Relaxed surfaces of SrNdGaO4 (Pna21)

Miller indices refer to the conventional cell with roughly a = 12.4 Å, b = 5.5 Å, c = 5.4 Å. A slab's termination, or an adsorbate's site, needn't be the most stable one. Unless it was free, the lattice is the bulk crystal's, which may come from another functional.

A (100) slab (4 Ga, 4 Nd, 16 O and 4 Sr atoms), relaxed in r2SCAN:
28
Lattice="5.4356 0 0 0 5.4611 0 0 0 26.0509" pbc="T T F"
O 1.119 0.107 7.901
O 4.177 2.459 7.852
Sr 1.376 2.728 8.058
Nd 4.246 0.153 8.282
O 2.808 4.163 9.69
Ga 4.088 2.751 9.835
Ga 1.392 0.005 9.912
O 2.693 1.426 9.939
O 0.039 4.046 9.912
O 5.409 1.357 10.111
Nd 1.428 2.813 11.638
Sr 4.065 5.442 11.748
O 1.462 5.235 11.904
O 3.855 2.846 12.105
O 1.138 2.615 13.946
O 4.18 0.226 14.147
Sr 1.347 0.019 14.303
Nd 4.146 2.648 14.413
O 2.691 4.105 15.94
O 2.757 1.415 16.139
O 5.411 4.035 16.111
Ga 4.11 5.457 16.139
Ga 1.37 2.71 16.215
O 0.09 1.298 16.361
Nd 1.528 5.308 17.769
Sr 4.094 2.733 17.993
O 1.46 3.002 18.199
O 3.837 5.355 18.15

A (010) slab (8 Ga, 8 Nd, 32 O and 8 Sr atoms), relaxed in r2SCAN with the first 24 atoms held:
56
Lattice="5.4356 0 0 0 12.4186 0 0 0 26.5153" pbc="T T F"
O 4.163 5.123 11.645
Nd 4.156 11.038 11.803
O 1.176 11.475 11.781
Ga 4.094 3.154 11.899
Sr 1.361 4.902 11.879
Sr 4.079 7.517 11.905
Ga 1.376 9.265 11.886
O 3.894 0.944 12.003
Nd 1.438 1.38 11.982
O 1.445 7.295 12.14
O 0.007 9.354 13.248
O 2.76 9.51 13.221
O 0.007 3.144 13.267
O 2.76 3.301 13.294
O 1.445 1.086 14.376
O 3.894 7.153 14.512
Nd 1.438 7.59 14.533
Sr 4.079 1.307 14.61
Ga 1.376 3.056 14.629
Ga 4.094 9.363 14.617
Sr 1.361 11.111 14.636
Nd 4.156 4.829 14.713
O 1.176 5.265 14.734
O 4.163 11.333 14.87
O 2.362 9.119 8.029
O 5.11 3.318 8.099
O 1.481 1.148 9.086
Sr 4.078 1.285 9.123
O 4.334 7.291 9.095
Ga 3.882 9.265 9.132
Sr 1.37 11.151 9.144
Ga 1.176 3.037 9.179
Nd 1.327 7.547 9.246
Nd 4.037 4.905 9.282
O 1.586 5.196 9.266
O 4.129 11.202 9.308
O 2.796 3.073 10.391
O 0.086 9.232 10.41
O 0.097 2.91 10.716
O 2.78 9.228 10.656
O 0.097 9.119 15.799
O 2.78 3.018 15.859
O 0.086 3.023 16.105
O 2.796 9.282 16.124
O 4.129 4.993 17.207
Nd 4.037 11.114 17.233
O 1.586 11.405 17.249
Nd 1.327 1.338 17.269
Ga 1.176 9.246 17.336
O 4.334 1.081 17.42
Ga 3.882 3.056 17.383
Sr 1.37 4.942 17.372
O 1.481 7.358 17.429
Sr 4.078 7.495 17.392
O 5.11 9.527 18.416
O 2.362 2.91 18.486

A (100) slab (8 Ga, 8 Nd, 32 O and 8 Sr atoms), relaxed in r2SCAN with the first 30 atoms held:
56
Lattice="5.4356 0 0 0 5.4611 0 0 0 38.4695" pbc="T T F"
O 3.894 2.842 12.082
O 1.176 2.62 13.969
O 4.163 0.247 14.111
Sr 1.361 0.013 14.333
Nd 4.156 2.641 14.406
O 2.76 4.059 15.934
O 0.007 4.087 16.09
Ga 4.094 5.455 16.081
O 2.725 1.356 16.17
Ga 1.376 2.724 16.179
O 0.042 1.329 16.326
Sr 4.079 2.744 17.927
Nd 1.438 5.371 17.854
O 1.445 2.978 18.149
O 3.894 5.35 18.291
O 1.176 0.111 20.179
O 4.163 2.483 20.321
Sr 1.361 2.717 20.542
Nd 4.156 0.09 20.615
O 2.76 4.132 22.143
Ga 4.094 2.737 22.29
O 0.007 4.105 22.3
Ga 1.376 0.006 22.388
O 2.725 1.374 22.379
O 0.042 1.402 22.536
Nd 1.438 2.82 24.064
Sr 4.079 5.448 24.137
O 1.445 5.214 24.358
O 3.894 2.842 24.5
O 1.176 2.62 26.388
O 1.138 0.104 7.896
O 4.191 2.453 7.854
Sr 1.396 2.724 8.056
Nd 4.266 0.151 8.276
O 2.828 4.163 9.69
Ga 4.106 2.747 9.842
Ga 1.409 0 9.911
O 2.705 1.426 9.944
O 0.063 4.039 9.904
O 5.428 1.35 10.106
Nd 1.442 2.813 11.637
Sr 4.079 5.438 11.733
O 1.473 5.223 11.911
O 4.19 0.238 26.559
Sr 1.361 0.023 26.736
Nd 4.16 2.648 26.832
O 2.71 4.111 28.363
O 5.423 4.036 28.525
Ga 4.127 0 28.559
O 2.781 1.422 28.566
Ga 1.388 2.714 28.627
O 0.11 1.298 28.779
Nd 1.548 5.31 30.193
Sr 4.114 2.737 30.414
O 1.474 3.008 30.616
O 3.856 5.357 30.573
